Relaxed structures from a DFT study of these cases:
- the reaction Hf(NMe2)4 → C8H23HfN4* + H* (by C-H scission; Hf(NMe2)4 = tetrakis(dimethylamido)hafnium) at a full inhibitor layer of chlorotrimethylsilane (bound by SiMe3Cl → SiC3H8Cl* + ½ H2; 1.9 per nm²) on bare Ru(0001)
- the reaction Hf(NMe2)4 → Hf(NMe2)3* + NMe2* (Hf(NMe2)4 = tetrakis(dimethylamido)hafnium) at a full inhibitor layer of chlorotrimethylsilane (bound by SiMe3Cl → SiC3H8Cl* + ½ H2; 1.9 per nm²) on bare Ru(0001)
- tetrakis(dimethylamido)hafnium adsorbed on a full inhibitor layer of chlorotrimethylsilane (bound by SiMe3Cl → SiC3H8Cl* + ½ H2; 1.9 per nm²), less one molecule per cell, on bare Ru(0001)
- the reaction Hf(NMe2)4 → C8H23HfN4* + H* (by C-H scission; Hf(NMe2)4 = tetrakis(dimethylamido)hafnium) at a full inhibitor layer of chlorotrimethylsilane (bound by SiMe3Cl → SiC3H8Cl* + ½ H2; 1.9 per nm²), less one molecule per cell, on bare Ru(0001)

They can include metastable forms and reference structures, such as a clean host or a free molecule. Learned potentials proposed many of the starting structures, and made any amorphous part.

A slab (C9Cl3H24Ru100Si3), relaxed in r2SCAN+rVV10 with the first 50 atoms held:
139
Lattice="13.485 0 0 -6.7425 11.6784 0 0 0 25" pbc="T T F"
Ru 0 1.557 6
Ru 2.697 1.557 6
Ru 5.394 1.557 6
Ru 8.091 1.557 6
Ru 10.788 1.557 6
Ru -1.349 3.893 6
Ru 1.348 3.893 6
Ru 4.045 3.893 6
Ru 6.742 3.893 6
Ru 9.439 3.893 6
Ru -2.697 6.229 6
Ru 0 6.229 6
Ru 2.697 6.229 6
Ru 5.394 6.229 6
Ru 8.091 6.229 6
Ru -4.046 8.564 6
Ru -1.349 8.564 6
Ru 1.348 8.564 6
Ru 4.045 8.564 6
Ru 6.742 8.564 6
Ru -5.394 10.9 6
Ru -2.697 10.9 6
Ru 0 10.9 6
Ru 2.697 10.9 6
Ru 5.394 10.9 6
Ru 1.348 0.779 8.126
Ru 4.045 0.779 8.126
Ru 6.742 0.779 8.126
Ru 9.439 0.779 8.126
Ru 12.136 0.779 8.126
Ru 0 3.114 8.126
Ru 2.697 3.114 8.126
Ru 5.394 3.114 8.126
Ru 8.091 3.114 8.126
Ru 10.788 3.114 8.126
Ru -1.349 5.45 8.126
Ru 1.348 5.45 8.126
Ru 4.045 5.45 8.126
Ru 6.742 5.45 8.126
Ru 9.439 5.45 8.126
Ru -2.697 7.786 8.126
Ru 0 7.786 8.126
Ru 2.697 7.786 8.126
Ru 5.394 7.786 8.126
Ru 8.091 7.786 8.126
Ru -4.046 10.121 8.126
Ru -1.349 10.121 8.126
Ru 1.348 10.121 8.126
Ru 4.045 10.121 8.126
Ru 6.742 10.121 8.126
Ru 5.394 1.54 10.247
Ru 0.014 1.557 10.197
Ru 2.687 1.569 10.238
Ru 10.793 1.57 10.247
Ru 1.339 3.881 10.247
Ru 6.742 3.898 10.233
Ru 9.444 3.889 10.245
Ru -2.69 6.228 10.246
Ru 5.408 6.227 10.202
Ru 8.086 6.224 10.234
Ru 0.004 10.912 10.188
Ru 8.091 1.55 10.261
Ru -1.337 3.885 10.271
Ru 4.045 3.899 10.256
Ru -0.009 6.223 10.254
Ru 2.7 6.237 10.265
Ru 4.056 8.547 10.272
Ru -4.026 8.571 10.27
Ru -1.359 8.568 10.262
Ru 1.347 8.567 10.257
Ru 6.724 8.556 10.261
Ru -5.403 10.904 10.268
Ru -2.695 10.9 10.259
Ru 2.701 10.896 10.261
Ru 5.398 10.888 10.264
Ru 1.397 0.767 12.35
Ru 3.989 0.829 12.287
Ru 9.46 0.82 12.281
Ru 12.148 0.785 12.284
Ru 2.737 3.122 12.296
Ru 5.394 3.054 12.29
Ru 8.08 3.118 12.298
Ru 10.732 3.118 12.299
Ru 4.024 5.427 12.325
Ru 6.751 5.402 12.34
Ru 9.411 5.43 12.295
Ru -1.322 5.464 12.339
Ru 1.372 5.47 12.285
Ru 0.041 7.755 12.291
Ru 2.638 7.785 12.303
Ru 8.086 7.793 12.295
Ru 1.352 10.129 12.31
Ru 6.737 10.09 12.289
Ru 6.762 0.866 12.372
Ru -2.74 7.8 12.448
Ru -4.072 10.167 12.362
Ru -1.335 10.168 12.396
Ru 4.037 10.152 12.353
Ru 0.006 3.126 12.492
Ru 5.377 7.798 12.51
C 0.008 11.02 13.735
C 0.104 1.468 13.769
C 5.481 6.125 13.763
H 12.54 0.995 14.061
H 4.447 5.596 14.078
H 0.935 10.319 14.057
Cl 9.314 6.882 14.262
Si -2.31 9.38 14.307
H -4.716 10.497 14.387
Si -0.28 3.761 14.719
Si 4.766 8.527 14.661
H -0.203 11.414 14.736
H 0.582 1.377 14.755
Cl -0.975 5.871 14.776
H 5.953 6.079 14.754
Cl 3.901 10.594 14.817
H 2.455 7.579 15.009
C -3.873 10.18 15.041
H 10.839 3.138 15.213
H 1.89 4.727 15.397
H 6.777 9.662 15.536
H -3.554 11.096 15.549
C 3.37 7.677 15.605
H -0.366 8.543 15.656
H 1.855 3.009 15.768
C -1.695 3.074 15.754
C 1.258 3.925 15.787
H -4.311 9.485 15.763
H 3.664 6.671 15.917
H 6.854 7.938 15.891
C 6.186 8.803 15.861
C -1.372 8.907 15.863
H 11.946 2.028 16.025
H -1.913 8.143 16.427
H 3.13 8.258 16.499
H -1.301 9.797 16.498
H -1.793 3.655 16.675
H 1.001 4.156 16.825
H 5.813 9.002 16.87

A slab (C17Cl3H48HfN4Ru100Si3), relaxed in r2SCAN+rVV10 with the first 50 atoms held:
176
Lattice="13.485 0 0 -6.7425 11.6784 0 0 0 27.5" pbc="T T F"
Ru 0 1.557 6
Ru 2.697 1.557 6
Ru 5.394 1.557 6
Ru 8.091 1.557 6
Ru 10.788 1.557 6
Ru -1.349 3.893 6
Ru 1.348 3.893 6
Ru 4.045 3.893 6
Ru 6.742 3.893 6
Ru 9.439 3.893 6
Ru -2.697 6.229 6
Ru 0 6.229 6
Ru 2.697 6.229 6
Ru 5.394 6.229 6
Ru 8.091 6.229 6
Ru -4.046 8.564 6
Ru -1.349 8.564 6
Ru 1.348 8.564 6
Ru 4.045 8.564 6
Ru 6.742 8.564 6
Ru -5.394 10.9 6
Ru -2.697 10.9 6
Ru 0 10.9 6
Ru 2.697 10.9 6
Ru 5.394 10.9 6
Ru 1.348 0.779 8.126
Ru 4.045 0.779 8.126
Ru 6.742 0.779 8.126
Ru 9.439 0.779 8.126
Ru 12.136 0.779 8.126
Ru 0 3.114 8.126
Ru 2.697 3.114 8.126
Ru 5.394 3.114 8.126
Ru 8.091 3.114 8.126
Ru 10.788 3.114 8.126
Ru -1.349 5.45 8.126
Ru 1.348 5.45 8.126
Ru 4.045 5.45 8.126
Ru 6.742 5.45 8.126
Ru 9.439 5.45 8.126
Ru -2.697 7.786 8.126
Ru 0 7.786 8.126
Ru 2.697 7.786 8.126
Ru 5.394 7.786 8.126
Ru 8.091 7.786 8.126
Ru -4.046 10.121 8.126
Ru -1.349 10.121 8.126
Ru 1.348 10.121 8.126
Ru 4.045 10.121 8.126
Ru 6.742 10.121 8.126
Ru 0.017 1.563 10.193
Ru 2.69 1.566 10.239
Ru 10.805 1.58 10.228
Ru 6.742 3.889 10.237
Ru -2.682 6.221 10.235
Ru 5.408 6.222 10.198
Ru 8.074 6.227 10.221
Ru -4.028 8.574 10.247
Ru 6.717 8.563 10.245
Ru 0.004 10.913 10.186
Ru 5.407 1.547 10.265
Ru 8.061 1.56 10.252
Ru -1.327 3.881 10.287
Ru 1.343 3.874 10.258
Ru 4.047 3.893 10.263
Ru 9.435 3.883 10.256
Ru -0.003 6.222 10.26
Ru 2.703 6.241 10.265
Ru 4.054 8.544 10.267
Ru -1.354 8.562 10.259
Ru 1.343 8.568 10.264
Ru -5.404 10.904 10.262
Ru -2.693 10.903 10.252
Ru 2.699 10.882 10.265
Ru 5.393 10.89 10.253
Ru 9.453 0.778 12.234
Ru 1.394 0.754 12.337
Ru 4.001 0.825 12.303
Ru 12.155 0.784 12.266
Ru 2.751 3.109 12.3
Ru 5.403 3.065 12.318
Ru 10.712 3.101 12.334
Ru 4.037 5.424 12.311
Ru 6.754 5.409 12.326
Ru -1.329 5.466 12.336
Ru 1.381 5.474 12.3
Ru 9.387 5.478 12.256
Ru 0.038 7.755 12.295
Ru 2.65 7.796 12.301
Ru 8.076 7.804 12.26
Ru 1.346 10.114 12.321
Ru 4.063 10.128 12.34
Ru 6.729 10.102 12.275
Ru -4.066 10.161 12.35
Ru 8.147 3.103 12.406
Ru -2.745 7.781 12.405
Ru -1.329 10.154 12.39
Ru 6.712 0.837 12.486
Ru 0.032 3.134 12.528
Ru 5.389 7.791 12.504
C 0.073 1.447 13.728
C 5.478 6.13 13.753
C -0.026 10.97 13.802
H 12.458 1.047 14.012
H 1.016 10.338 14.027
N 9.513 2.885 14.068
H 4.438 5.644 14.077
H 9.364 0.691 14.173
Cl 9.231 7.027 14.24
Si -2.363 9.318 14.251
H -4.82 10.39 14.27
H 1.871 5.827 14.64
H 0.49 1.325 14.732
Si 0.089 4.068 14.673
H 9.976 4.819 14.741
H 6.004 6.013 14.708
Si 4.993 8.362 14.737
C 9.542 1.617 14.772
Cl -1.256 5.81 14.805
H 3.312 2.404 14.876
C -3.946 10.118 14.914
Cl 4.382 10.478 14.854
H -0.307 10.875 14.871
C 9.491 3.927 15.098
H 2.578 7.849 15.182
H 10.503 1.462 15.274
C 1.594 4.999 15.307
H -3.604 11.054 15.35
Hf 6.131 1.383 15.431
H 8.459 4.151 15.37
H 2.473 4.362 15.393
H 8.754 1.578 15.54
H 4.718 3.996 15.537
H 2.238 1.224 15.611
C 3.522 7.721 15.723
H -0.479 8.445 15.656
H 7.082 9.266 15.702
H -4.359 9.446 15.67
H 1.764 10.748 15.679
C 3.119 1.853 15.803
C -1.474 8.85 15.843
H -1.388 2.517 16.024
H 10.036 3.593 15.989
H 3.624 6.666 15.982
H 7.008 7.531 15.995
C 6.414 8.447 15.969
N 4.255 1.035 16.18
C -0.516 3.144 16.207
H 1.366 5.442 16.284
N 6.462 3.168 16.396
C 5.348 4.098 16.424
H 5.706 5.137 16.446
H -2.054 8.112 16.402
H -1.38 9.745 16.466
H 0.282 2.504 16.595
H 2.853 2.563 16.598
H 3.456 8.297 16.651
C 1.476 10.952 16.706
N 7.188 0.289 16.807
H -0.765 3.871 16.985
H 6.021 8.64 16.972
H 1.152 10.005 17.161
H 2.387 11.271 17.234
H 4.719 3.961 17.319
H 7.769 4.534 17.335
H -3.774 11.513 17.346
C 3.929 0.361 17.428
H 8.232 2.834 17.49
C 7.38 3.512 17.461
H -2.056 11.309 17.699
C 6.965 0.56 18.223
H 3.827 1.078 18.257
H 6.211 1.329 18.374
H 6.886 3.484 18.444
H 7.893 0.888 18.709
H -0.109 11.329 18.744

A slab (C17Cl3H48HfN4Ru100Si3), relaxed in r2SCAN+rVV10 with the first 50 atoms held:
176
Lattice="13.485 0 0 -6.7425 11.6784 0 0 0 27.5" pbc="T T F"
Ru 0 1.557 6
Ru 2.697 1.557 6
Ru 5.394 1.557 6
Ru 8.091 1.557 6
Ru 10.788 1.557 6
Ru -1.349 3.893 6
Ru 1.348 3.893 6
Ru 4.045 3.893 6
Ru 6.742 3.893 6
Ru 9.439 3.893 6
Ru -2.697 6.229 6
Ru 0 6.229 6
Ru 2.697 6.229 6
Ru 5.394 6.229 6
Ru 8.091 6.229 6
Ru -4.046 8.564 6
Ru -1.349 8.564 6
Ru 1.348 8.564 6
Ru 4.045 8.564 6
Ru 6.742 8.564 6
Ru -5.394 10.9 6
Ru -2.697 10.9 6
Ru 0 10.9 6
Ru 2.697 10.9 6
Ru 5.394 10.9 6
Ru 1.348 0.779 8.126
Ru 4.045 0.779 8.126
Ru 6.742 0.779 8.126
Ru 9.439 0.779 8.126
Ru 12.136 0.779 8.126
Ru 0 3.114 8.126
Ru 2.697 3.114 8.126
Ru 5.394 3.114 8.126
Ru 8.091 3.114 8.126
Ru 10.788 3.114 8.126
Ru -1.349 5.45 8.126
Ru 1.348 5.45 8.126
Ru 4.045 5.45 8.126
Ru 6.742 5.45 8.126
Ru 9.439 5.45 8.126
Ru -2.697 7.786 8.126
Ru 0 7.786 8.126
Ru 2.697 7.786 8.126
Ru 5.394 7.786 8.126
Ru 8.091 7.786 8.126
Ru -4.046 10.121 8.126
Ru -1.349 10.121 8.126
Ru 1.348 10.121 8.126
Ru 4.045 10.121 8.126
Ru 6.742 10.121 8.126
Ru 2.682 1.562 10.244
Ru 5.39 1.552 10.233
Ru 1.351 3.893 10.247
Ru 4.044 3.899 10.248
Ru 6.736 3.893 10.235
Ru 9.435 3.89 10.238
Ru -2.689 6.228 10.215
Ru 5.397 6.218 10.195
Ru 8.084 6.228 10.244
Ru -2.705 10.897 10.234
Ru 0.004 10.909 10.198
Ru 5.397 10.897 10.248
Ru 8.097 1.54 10.255
Ru 10.792 1.545 10.256
Ru 0.002 1.56 10.275
Ru -1.331 3.899 10.27
Ru -0.009 6.229 10.272
Ru 2.699 6.235 10.262
Ru -4.025 8.57 10.269
Ru -1.357 8.565 10.268
Ru 1.35 8.571 10.271
Ru 4.051 8.561 10.27
Ru 6.731 8.558 10.259
Ru -5.397 10.91 10.273
Ru 2.702 10.913 10.301
Ru 12.145 0.73 12.308
Ru 1.392 0.764 12.347
Ru 4.041 0.816 12.272
Ru 6.726 0.805 12.336
Ru 0.048 3.134 12.334
Ru 2.743 3.128 12.281
Ru 5.398 3.055 12.267
Ru 8.044 3.124 12.269
Ru 10.79 3.106 12.265
Ru 4.019 5.441 12.325
Ru 6.747 5.424 12.309
Ru -1.347 5.451 12.307
Ru 1.385 5.461 12.285
Ru 9.422 5.451 12.276
Ru 2.683 7.792 12.299
Ru 8.098 7.811 12.282
Ru -4.053 10.099 12.298
Ru 1.37 10.123 12.332
Ru 4.07 10.111 12.329
Ru 6.775 10.075 12.293
Ru 9.435 0.858 12.402
Ru 0.051 7.757 12.352
Ru 5.399 7.78 12.428
Ru -1.352 10.169 12.393
Ru -2.746 7.75 12.471
C -0.021 10.999 13.751
C 5.403 6.155 13.911
H 10.253 3.453 14.007
H 0.982 10.383 14.069
H 6.327 5.538 14.213
H 8.051 3.199 14.3
H 4.476 5.6 14.273
Cl -2.81 6.068 14.292
Si -1.678 8.904 14.289
H 0.555 7.482 14.384
C 1.689 0.437 14.467
H 11.475 2.179 14.627
Cl 4.919 11.267 14.563
H -4.068 11.65 14.646
N 9.431 1.582 14.687
C 10.476 2.592 14.737
H 3.616 3.249 14.717
Si 5.554 7.84 14.756
H -0.279 11.32 14.764
H -5.81 11.398 14.81
H 7.314 1.666 14.853
Cl 0.239 3.366 14.87
C 8.192 2.297 14.97
C -0.184 7.995 15.049
H 7.922 7.302 15.115
H 3.171 7.748 15.348
H -3.757 9.475 15.524
Si 1.675 1.908 15.566
H 0.422 8.713 15.611
C 3.283 2.838 15.679
H 10.44 3.202 15.651
H -0.542 7.209 15.72
C 7.186 7.883 15.684
H 7.588 8.89 15.79
C -2.702 9.407 15.793
C 4.069 8.101 15.865
H 4.069 2.159 16.028
H 8.206 2.764 15.968
H 3.913 9.149 16.12
H -2.39 10.389 16.163
H 3.193 3.664 16.391
H 6.249 10.372 16.471
Hf 10.028 0.422 16.586
H -2.596 8.685 16.608
H 6.943 0.648 16.671
H 7.093 7.445 16.685
H 4.184 7.541 16.799
H -0.309 10.639 16.834
H 0.079 1.128 17.308
C 1.065 1.596 17.3
N 1.73 10.985 17.256
C 0.345 11.414 17.253
H 11.884 2.562 17.39
C 5.943 10.382 17.513
H 1.249 8.968 17.672
N 4.789 11.227 17.708
H 1.76 0.924 17.813
N 9.86 2.085 17.755
H 10.874 3.946 17.818
H 5.736 9.345 17.819
H 1.014 2.528 17.869
C 11.047 2.877 18.018
H 2.889 9.454 18.123
C 1.855 9.789 18.077
H 6.798 10.721 18.115
H -0.009 11.611 18.276
H 7.858 1.949 18.387
H 8.527 3.588 18.406
C 8.762 2.526 18.583
H 11.367 2.785 19.067
H 1.504 9.98 19.102
C 4.575 11.363 19.148
H 10.41 0.248 19.374
H 12.166 0.197 19.625
H 4.484 10.377 19.626
H 8.997 2.426 19.655

A slab (C14Cl2H40HfN4Ru100Si2), relaxed in r2SCAN+rVV10 with the first 50 atoms held:
163
Lattice="13.485 0 0 -6.7425 11.6784 0 0 0 27.5" pbc="T T F"
Ru 0 1.557 6
Ru 2.697 1.557 6
Ru 5.394 1.557 6
Ru 8.091 1.557 6
Ru 10.788 1.557 6
Ru -1.349 3.893 6
Ru 1.348 3.893 6
Ru 4.045 3.893 6
Ru 6.742 3.893 6
Ru 9.439 3.893 6
Ru -2.697 6.229 6
Ru 0 6.229 6
Ru 2.697 6.229 6
Ru 5.394 6.229 6
Ru 8.091 6.229 6
Ru -4.046 8.564 6
Ru -1.349 8.564 6
Ru 1.348 8.564 6
Ru 4.045 8.564 6
Ru 6.742 8.564 6
Ru -5.394 10.9 6
Ru -2.697 10.9 6
Ru 0 10.9 6
Ru 2.697 10.9 6
Ru 5.394 10.9 6
Ru 1.348 0.779 8.126
Ru 4.045 0.779 8.126
Ru 6.742 0.779 8.126
Ru 9.439 0.779 8.126
Ru 12.136 0.779 8.126
Ru 0 3.114 8.126
Ru 2.697 3.114 8.126
Ru 5.394 3.114 8.126
Ru 8.091 3.114 8.126
Ru 10.788 3.114 8.126
Ru -1.349 5.45 8.126
Ru 1.348 5.45 8.126
Ru 4.045 5.45 8.126
Ru 6.742 5.45 8.126
Ru 9.439 5.45 8.126
Ru -2.697 7.786 8.126
Ru 0 7.786 8.126
Ru 2.697 7.786 8.126
Ru 5.394 7.786 8.126
Ru 8.091 7.786 8.126
Ru -4.046 10.121 8.126
Ru -1.349 10.121 8.126
Ru 1.348 10.121 8.126
Ru 4.045 10.121 8.126
Ru 6.742 10.121 8.126
Ru 5.382 1.546 10.237
Ru 8.085 1.561 10.249
Ru 10.796 1.568 10.245
Ru -1.343 3.892 10.245
Ru 6.752 3.885 10.246
Ru 9.442 3.88 10.245
Ru 2.698 6.23 10.239
Ru 5.402 6.222 10.198
Ru 8.087 6.224 10.232
Ru -0.011 10.91 10.2
Ru 2.7 10.898 10.247
Ru 5.406 10.892 10.243
Ru 0.015 1.569 10.294
Ru 2.677 1.579 10.28
Ru 1.353 3.872 10.276
Ru 4.037 3.892 10.251
Ru -2.68 6.235 10.253
Ru -0.004 6.225 10.253
Ru -4.03 8.574 10.252
Ru -1.353 8.572 10.28
Ru 1.352 8.568 10.252
Ru 4.061 8.556 10.251
Ru 6.736 8.57 10.261
Ru -5.397 10.91 10.258
Ru -2.693 10.895 10.257
Ru 4.052 0.79 12.279
Ru 9.458 0.787 12.288
Ru 12.121 0.761 12.271
Ru 5.435 3.066 12.278
Ru 8.072 3.107 12.288
Ru 10.763 3.128 12.292
Ru 6.747 5.428 12.296
Ru 9.426 5.434 12.276
Ru -1.322 5.452 12.278
Ru 1.386 5.47 12.264
Ru 4.061 5.485 12.285
Ru 2.702 7.782 12.273
Ru 8.113 7.79 12.286
Ru -4.038 10.131 12.29
Ru 1.352 10.132 12.277
Ru 4.034 10.124 12.301
Ru 6.755 10.101 12.287
Ru 1.365 0.715 12.427
Ru 6.748 0.84 12.36
Ru 0.065 7.749 12.355
Ru 5.408 7.803 12.434
Ru -1.345 10.181 12.447
Ru -0.057 3.158 12.455
Ru 2.77 3.173 12.463
Ru -2.724 7.748 12.46
C -0.002 11.049 13.778
C 5.483 6.248 13.94
H 0.992 10.45 14.042
H 4.586 5.641 14.227
H 1.02 7.547 14.249
Si -1.423 8.702 14.249
H 10.795 3.501 14.338
H 6.414 5.689 14.276
Cl 9.33 6.839 14.263
Cl 3.681 11.507 14.337
H -1.314 5.458 14.466
H -4.333 10.126 14.489
N 1.38 0.29 14.607
N -0.57 3.464 14.629
H 5.228 3.315 14.703
N 3.098 3.405 14.745
H 6.539 10.542 14.652
H 11.48 1.912 14.848
Hf 1.265 2.37 14.837
H 0.437 5.314 14.757
H 2.523 5.46 14.769
Si 5.347 7.956 14.766
H -0.229 11.39 14.798
H -3.297 11.54 14.795
H 4.423 1.757 14.876
C 0.237 7.988 14.909
C 11.583 2.984 14.959
C -0.524 4.867 14.998
C -4.276 11.109 15.017
H 12.815 0.505 15.057
C 4.361 2.807 15.172
H 2.915 7.698 15.249
C -6.606 11.458 15.168
H 0.742 8.815 15.416
C 2.879 4.686 15.455
H -0.008 7.219 15.642
H 7.672 8.571 15.569
C 3.773 8.122 15.771
H 3.804 5.045 15.912
H -3.311 8.972 15.935
H 11.298 3.26 15.984
C 6.726 8.269 16.012
C -2.228 8.916 15.953
H 3.553 9.176 15.956
H -0.735 5.007 16.071
H -4.342 10.878 16.088
H -6.484 11.237 16.235
H 4.491 2.881 16.259
H 2.151 4.562 16.271
H -1.832 9.819 16.431
H 6.895 7.342 16.569
H -1.951 8.066 16.582
H 3.884 7.623 16.74
H 6.408 9.029 16.73
H 2.984 1.268 16.947
N 1.135 2.292 16.915
H -0.686 3.243 17.356
C 2.228 1.666 17.63
C 0.157 2.774 17.86
H 1.883 0.827 18.256
H 2.74 2.375 18.301
H -0.244 1.958 18.484
H 0.588 3.515 18.553

A slab (C6Cl2H16Ru100Si2), relaxed in r2SCAN+rVV10 with the first 50 atoms held:
126
Lattice="13.485 0 0 -6.7425 11.6784 0 0 0 25" pbc="T T F"
Ru 0 1.557 6
Ru 2.697 1.557 6
Ru 5.394 1.557 6
Ru 8.091 1.557 6
Ru 10.788 1.557 6
Ru -1.349 3.893 6
Ru 1.348 3.893 6
Ru 4.045 3.893 6
Ru 6.742 3.893 6
Ru 9.439 3.893 6
Ru -2.697 6.229 6
Ru 0 6.229 6
Ru 2.697 6.229 6
Ru 5.394 6.229 6
Ru 8.091 6.229 6
Ru -4.046 8.564 6
Ru -1.349 8.564 6
Ru 1.348 8.564 6
Ru 4.045 8.564 6
Ru 6.742 8.564 6
Ru -5.394 10.9 6
Ru -2.697 10.9 6
Ru 0 10.9 6
Ru 2.697 10.9 6
Ru 5.394 10.9 6
Ru 1.348 0.779 8.126
Ru 4.045 0.779 8.126
Ru 6.742 0.779 8.126
Ru 9.439 0.779 8.126
Ru 12.136 0.779 8.126
Ru 0 3.114 8.126
Ru 2.697 3.114 8.126
Ru 5.394 3.114 8.126
Ru 8.091 3.114 8.126
Ru 10.788 3.114 8.126
Ru -1.349 5.45 8.126
Ru 1.348 5.45 8.126
Ru 4.045 5.45 8.126
Ru 6.742 5.45 8.126
Ru 9.439 5.45 8.126
Ru -2.697 7.786 8.126
Ru 0 7.786 8.126
Ru 2.697 7.786 8.126
Ru 5.394 7.786 8.126
Ru 8.091 7.786 8.126
Ru -4.046 10.121 8.126
Ru -1.349 10.121 8.126
Ru 1.348 10.121 8.126
Ru 4.045 10.121 8.126
Ru 6.742 10.121 8.126
Ru 5.394 1.547 10.241
Ru 10.798 1.56 10.231
Ru 1.353 3.893 10.247
Ru 6.742 3.897 10.243
Ru 9.446 3.886 10.25
Ru -2.684 6.229 10.237
Ru 5.408 6.219 10.2
Ru 8.084 6.222 10.236
Ru -4.03 8.576 10.245
Ru 4.057 8.555 10.244
Ru -0.008 10.912 10.198
Ru 2.693 10.903 10.236
Ru 8.08 1.55 10.255
Ru 0.006 1.555 10.252
Ru 2.687 1.562 10.256
Ru -1.349 3.902 10.258
Ru 4.039 3.893 10.264
Ru -0.011 6.228 10.272
Ru 2.698 6.229 10.256
Ru -1.354 8.567 10.271
Ru 1.347 8.568 10.267
Ru 6.733 8.563 10.272
Ru -5.389 10.901 10.267
Ru -2.698 10.891 10.257
Ru 5.407 10.899 10.253
Ru 1.381 0.778 12.302
Ru 4.007 0.807 12.296
Ru 9.481 0.79 12.305
Ru 12.14 0.784 12.318
Ru 0.043 3.141 12.291
Ru 2.695 3.098 12.305
Ru 5.407 3.054 12.295
Ru 8.041 3.129 12.285
Ru 10.795 3.113 12.317
Ru -1.304 5.419 12.305
Ru 1.35 5.447 12.297
Ru 4.029 5.436 12.334
Ru 9.422 5.436 12.291
Ru 0.037 7.735 12.342
Ru 2.67 7.795 12.299
Ru 8.115 7.793 12.288
Ru 1.378 10.133 12.309
Ru 4.056 10.095 12.306
Ru 6.758 10.128 12.326
Ru -4.046 10.157 12.312
Ru 6.753 0.838 12.371
Ru 6.755 5.391 12.359
Ru 5.397 7.78 12.422
Ru -1.331 10.168 12.407
Ru -2.73 7.761 12.454
C 5.469 6.194 13.751
C 0.008 11.013 13.764
H 4.412 5.716 14.085
H 0.989 10.379 14.065
Cl 10.795 1.594 14.252
Cl 9.332 6.888 14.258
Si -1.664 8.894 14.313
Si 4.906 9.137 14.318
H 0.524 7.526 14.568
H 5.932 6.194 14.745
H 7.142 10.353 14.707
H -0.216 11.39 14.77
H 2.909 7.908 15.209
C -0.274 7.964 15.196
H -3.706 9.914 15.339
C 6.336 9.897 15.304
C 3.718 8.504 15.639
H -0.715 7.128 15.747
C -2.744 9.548 15.708
H 0.229 8.632 15.905
H 6.802 9.123 15.924
H 5.948 10.686 15.956
H 3.271 9.35 16.169
H -2.234 10.389 16.19
H 4.245 7.887 16.374
H -2.924 8.782 16.467
